Relaxed structures from a DFT study of the gas-phase insertion TiCl4 + SiF2 → Ti(SiClF2)Cl3

They can include metastable forms and fragments. Learned potentials proposed many of the starting structures.

A free molecule (4 Cl, 2 F, 1 Si and 1 Ti atoms, singlet), relaxed in ωB97X-D3(BJ):
8
pbc="F F F"
Ti 0.696 1.212 -0.158
Cl 2.612 0.282 -0.514
Cl -0.499 1.888 -1.824
Cl 0.287 2.017 1.801
F 0.026 -1.741 1.427
Si -0.562 -0.922 0.199
F -2.092 -0.639 0.522
Cl -0.468 -2.096 -1.453
